Relaxed structures from a DFT study of SiH3 adsorbed on Mo(110) precovered with 8.9 Cl per nm²

They can include metastable forms and reference structures, such as a clean host or a free molecule. Learned potentials proposed many of the starting structures, and made any amorphous part.

A slab (Cl10H3Mo64Si), relaxed in rev-vdW-DF2 with the first 32 atoms held:
78
Lattice="10.9074 0 0 -3.6358 10.2836 0 0 0 22.5" pbc="T T F"
Mo 0 0 6
Mo 2.727 0 6
Mo 5.454 0 6
Mo 8.181 0 6
Mo -0.909 2.571 6
Mo 1.818 2.571 6
Mo 4.545 2.571 6
Mo 7.272 2.571 6
Mo -1.818 5.142 6
Mo 0.909 5.142 6
Mo 3.636 5.142 6
Mo 6.363 5.142 6
Mo -2.727 7.713 6
Mo 0 7.713 6
Mo 2.727 7.713 6
Mo 5.454 7.713 6
Mo 0.909 1.285 8.226
Mo 3.636 1.285 8.226
Mo 6.363 1.285 8.226
Mo 9.089 1.285 8.226
Mo 0 3.856 8.226
Mo 2.727 3.856 8.226
Mo 5.454 3.856 8.226
Mo 8.181 3.856 8.226
Mo -0.909 6.427 8.226
Mo 1.818 6.427 8.226
Mo 4.545 6.427 8.226
Mo 7.272 6.427 8.226
Mo -1.818 8.998 8.226
Mo 0.909 8.998 8.226
Mo 3.636 8.998 8.226
Mo 6.363 8.998 8.226
Mo 4.549 2.558 10.399
Mo 7.282 2.57 10.367
Mo 6.36 5.139 10.424
Mo 9.091 5.136 10.423
Mo 0 7.711 10.35
Mo 1.831 10.282 10.417
Mo 2.749 0.007 10.452
Mo 8.184 0.005 10.496
Mo 10.904 0.005 10.539
Mo -0.908 2.577 10.516
Mo 1.801 2.573 10.494
Mo 0.896 5.15 10.491
Mo 3.59 5.174 10.508
Mo 2.722 7.72 10.514
Mo 5.437 7.737 10.517
Mo 8.176 7.697 10.465
Mo 6.407 1.427 12.538
Mo -0.796 6.517 12.509
Mo 0.831 8.847 12.507
Mo 0.961 1.276 12.639
Mo 3.667 1.271 12.635
Mo 2.787 3.793 12.576
Mo 8.057 3.782 12.553
Mo 5.353 3.878 12.6
Mo 4.622 6.387 12.688
Mo 7.266 6.398 12.679
Mo -1.851 9.015 12.705
Mo 6.381 8.974 12.651
Mo 9.084 1.28 12.823
Mo -0.047 3.901 12.761
Mo 3.576 9.073 12.771
Mo 1.805 6.39 12.9
Cl -1.671 5.055 14.372
Cl 1.857 10.262 14.353
H 5.348 3.573 14.488
Cl 2.339 0.443 14.606
Cl -0.226 2.144 14.622
Cl 7.609 2.337 14.575
Cl 3.394 7.335 14.609
Cl 0.257 7.512 14.624
Cl 7.72 8.001 14.608
Cl 1.765 4.546 14.666
Cl 5.188 9.798 14.661
Si 5.512 5.132 14.839
H 6.804 5.21 15.597
H 4.478 5.201 15.922

A slab (Cl10H3Mo64Si), relaxed in rev-vdW-DF2 with the first 32 atoms held:
78
Lattice="10.9074 0 0 -3.6358 10.2836 0 0 0 22.5" pbc="T T F"
Mo 0 0 6
Mo 2.727 0 6
Mo 5.454 0 6
Mo 8.181 0 6
Mo -0.909 2.571 6
Mo 1.818 2.571 6
Mo 4.545 2.571 6
Mo 7.272 2.571 6
Mo -1.818 5.142 6
Mo 0.909 5.142 6
Mo 3.636 5.142 6
Mo 6.363 5.142 6
Mo -2.727 7.713 6
Mo 0 7.713 6
Mo 2.727 7.713 6
Mo 5.454 7.713 6
Mo 0.909 1.285 8.226
Mo 3.636 1.285 8.226
Mo 6.363 1.285 8.226
Mo 9.089 1.285 8.226
Mo 0 3.856 8.226
Mo 2.727 3.856 8.226
Mo 5.454 3.856 8.226
Mo 8.181 3.856 8.226
Mo -0.909 6.427 8.226
Mo 1.818 6.427 8.226
Mo 4.545 6.427 8.226
Mo 7.272 6.427 8.226
Mo -1.818 8.998 8.226
Mo 0.909 8.998 8.226
Mo 3.636 8.998 8.226
Mo 6.363 8.998 8.226
Mo 3.63 5.141 10.34
Mo -3.624 10.278 10.344
Mo 8.189 0.001 10.444
Mo -0.896 2.577 10.419
Mo 1.826 2.57 10.417
Mo 5.452 7.706 10.416
Mo 4.53 2.576 10.519
Mo 7.235 2.589 10.517
Mo 0.907 5.122 10.458
Mo 6.36 5.127 10.492
Mo -1.805 5.151 10.483
Mo -0.018 7.733 10.545
Mo 2.74 7.721 10.465
Mo 8.176 7.7 10.49
Mo -0.912 10.282 10.496
Mo 1.827 10.282 10.542
Mo 0.785 1.166 12.519
Mo 2.895 4.027 12.536
Mo 4.535 6.221 12.513
Mo 6.461 9.107 12.501
Mo 9.062 1.298 12.582
Mo 0.092 3.828 12.647
Mo 8.282 3.838 12.641
Mo 1.81 6.452 12.637
Mo 6.414 1.269 12.663
Mo 3.579 1.358 12.709
Mo -0.889 6.373 12.65
Mo 7.263 6.478 12.676
Mo 3.751 8.949 12.741
Mo 0.93 8.991 12.66
Mo -1.797 8.968 12.878
Mo 5.647 3.828 13.038
Cl 1.831 2.56 14.306
Cl 5.524 7.663 14.33
H 8.791 3.929 14.495
Cl 7.834 0.465 14.607
Cl 5.069 1.972 14.634
Cl 0.386 5.393 14.607
Cl -2.177 7.155 14.629
Cl 2.282 8.034 14.581
Cl -3.388 10.101 14.593
Cl 4.016 4.936 14.65
Cl -0.285 9.778 14.689
Si 7.27 4.083 15.03
H 7.282 5.306 15.893
H 7.26 2.944 16.005

A slab (Cl10H3Mo64Si), relaxed in rev-vdW-DF2 with the first 32 atoms held:
78
Lattice="10.9074 0 0 -3.6358 10.2836 0 0 0 22.5" pbc="T T F"
Mo 0 0 6
Mo 2.727 0 6
Mo 5.454 0 6
Mo 8.181 0 6
Mo -0.909 2.571 6
Mo 1.818 2.571 6
Mo 4.545 2.571 6
Mo 7.272 2.571 6
Mo -1.818 5.142 6
Mo 0.909 5.142 6
Mo 3.636 5.142 6
Mo 6.363 5.142 6
Mo -2.727 7.713 6
Mo 0 7.713 6
Mo 2.727 7.713 6
Mo 5.454 7.713 6
Mo 0.909 1.285 8.226
Mo 3.636 1.285 8.226
Mo 6.363 1.285 8.226
Mo 9.089 1.285 8.226
Mo 0 3.856 8.226
Mo 2.727 3.856 8.226
Mo 5.454 3.856 8.226
Mo 8.181 3.856 8.226
Mo -0.909 6.427 8.226
Mo 1.818 6.427 8.226
Mo 4.545 6.427 8.226
Mo 7.272 6.427 8.226
Mo -1.818 8.998 8.226
Mo 0.909 8.998 8.226
Mo 3.636 8.998 8.226
Mo 6.363 8.998 8.226
Mo 0.029 0.036 10.42
Mo 5.444 0.001 10.429
Mo 8.174 0.023 10.425
Mo 3.621 5.115 10.448
Mo -2.723 7.702 10.428
Mo 5.456 7.707 10.398
Mo -0.875 10.268 10.448
Mo 4.552 2.537 10.455
Mo 1.837 2.554 10.471
Mo 7.28 2.588 10.485
Mo 9.97 2.599 10.52
Mo 6.35 5.128 10.472
Mo 0.864 5.176 10.482
Mo 9.061 5.153 10.548
Mo -0.004 7.696 10.48
Mo 2.71 7.688 10.466
Mo 2.614 3.903 12.546
Mo 6.339 9.082 12.509
Mo 0.955 1.242 12.558
Mo 5.417 3.804 12.616
Mo 4.511 6.453 12.639
Mo -1.856 8.97 12.592
Mo 0.974 8.99 12.633
Mo 3.651 9.026 12.57
Mo 6.406 1.243 12.655
Mo 9.102 1.286 12.675
Mo 0.057 3.816 12.68
Mo 1.867 6.44 12.712
Mo 7.194 6.493 12.688
Mo 3.704 1.28 12.796
Mo 8.057 3.928 12.826
Mo -0.973 6.476 12.803
H 6.309 9.344 14.353
Cl 2.117 0.233 14.533
Cl -0.192 2.009 14.547
Cl 3.751 3.077 14.548
Si 5.164 8.151 14.468
H 3.791 9.045 14.488
Cl 5.108 0.28 14.604
Cl 7.742 1.96 14.631
Cl -1.105 4.763 14.624
Cl 6.598 4.87 14.632
Cl 0.648 7.44 14.613
Cl -2.423 7.486 14.622
Cl 3.337 6.066 14.802
H 5.341 7.852 15.917

A slab (Cl10Mo64), relaxed in rev-vdW-DF2 with the first 32 atoms held:
74
Lattice="10.9074 0 0 -3.6358 10.2836 0 0 0 22.5" pbc="T T F"
Mo 0 0 6
Mo 2.727 0 6
Mo 5.454 0 6
Mo 8.181 0 6
Mo -0.909 2.571 6
Mo 1.818 2.571 6
Mo 4.545 2.571 6
Mo 7.272 2.571 6
Mo -1.818 5.142 6
Mo 0.909 5.142 6
Mo 3.636 5.142 6
Mo 6.363 5.142 6
Mo -2.727 7.713 6
Mo 0 7.713 6
Mo 2.727 7.713 6
Mo 5.454 7.713 6
Mo 0.909 1.285 8.226
Mo 3.636 1.285 8.226
Mo 6.363 1.285 8.226
Mo 9.089 1.285 8.226
Mo 0 3.856 8.226
Mo 2.727 3.856 8.226
Mo 5.454 3.856 8.226
Mo 8.181 3.856 8.226
Mo -0.909 6.427 8.226
Mo 1.818 6.427 8.226
Mo 4.545 6.427 8.226
Mo 7.272 6.427 8.226
Mo -1.818 8.998 8.226
Mo 0.909 8.998 8.226
Mo 3.636 8.998 8.226
Mo 6.363 8.998 8.226
Mo 5.464 0 10.434
Mo 4.568 2.568 10.44
Mo 7.289 2.559 10.361
Mo -1.814 5.132 10.434
Mo 6.372 5.121 10.439
Mo -0.008 7.718 10.356
Mo 2.738 0.016 10.469
Mo -0.904 2.586 10.47
Mo 1.804 2.579 10.503
Mo 0.894 5.158 10.502
Mo 3.602 5.165 10.494
Mo 2.706 7.722 10.501
Mo 5.441 7.723 10.503
Mo 8.169 7.697 10.469
Mo -3.631 10.28 10.533
Mo 4.533 10.274 10.47
Mo 6.432 1.438 12.548
Mo 8.062 3.743 12.549
Mo -0.769 6.563 12.53
Mo 0.828 8.82 12.53
Mo 2.833 3.786 12.591
Mo 4.645 6.351 12.591
Mo 7.316 6.438 12.649
Mo 3.642 1.238 12.651
Mo 0.913 1.306 12.656
Mo 9.098 1.279 12.66
Mo 5.349 3.931 12.661
Mo -1.885 9.044 12.729
Mo 6.344 8.987 12.656
Mo -0.074 3.913 12.754
Mo 3.556 9.049 12.753
Mo 1.871 6.389 12.914
Cl -1.791 5.11 14.348
Cl 1.846 10.279 14.344
Cl 2.268 0.452 14.619
Cl -0.406 2.178 14.609
Cl 6.573 3.067 14.611
Cl 1.72 4.504 14.641
Cl 3.598 7.161 14.641
Cl 0.335 7.476 14.64
Cl 7.6 7.991 14.619
Cl 5.08 9.94 14.609
